Trigonal Mo3NbC2N2 from first principles

Mo3NbC2N2 was modelled from Zr3NbC2N2 (R-3m; itself a constructed crystal) by replacing Zr by Mo.

r2SCAN: meta-GGA DFT (VASP), gave the structure
PBEsol: plane-wave DFT (VASP), relaxed for itself
PET-MAD-S 1.6: machine-learned potential, relaxed for itself

Computing times, on virtual CPUs of a shared AMD EPYC server
Method | k-points | One run
r2SCAN (VASP) | 14×14×14 | 4.6 min on 6 CPUs
PBEsol (VASP) | 14×14×14 | 2.9 min on 4 CPUs
PET-MAD-S 1.6 | n/a | under 1 s on 1 CPU
One run is the wall time to compute the 8-atom cell from scratch, at fixed geometry with those k-points, plus any analysis of its bands, orbitals and charges, which differs between methods.

A machine-learned potential finds that this structure, once disturbed, distorts and gains at least 91 meV per atom. The formation energy's elemental references include diamond-cubic C. The density of states is a broadened average over interpolated bands, and can be 20% or more from the value at the Fermi level itself.

Formation energy (eV/atom): r2SCAN gives −0.249, PBEsol gives −0.293, PET-MAD-S 1.6 gives −0.233
Volume per atom (Å³): r2SCAN gives 10.52, PBEsol gives 10.28, PET-MAD-S 1.6 gives 10.60
Bulk modulus (GPa): PET-MAD-S 1.6 gives 258
Density of states at E_F (states/eV per atom): r2SCAN gives 0.55, PBEsol gives 0.55

It has no band gap in r2SCAN, and the states at the Fermi level are mainly Mo d.

At 0 K, PET-MAD-S 1.6 finds it unstable, with imaginary vibration at the zone centre (down to 65i cm⁻¹).

The crystal is trigonal, R-3m (No. 166, hexagonal axes), with a = 3.045 Å, c = 31.446 Å. Its sites are C 6c (0, 0, 0.1242); N 6c (0, 0, 0.3735); Mo 3a (0, 0, 0), 6c (0, 0, 0.2466); Nb 3b (0, 0, 1/2).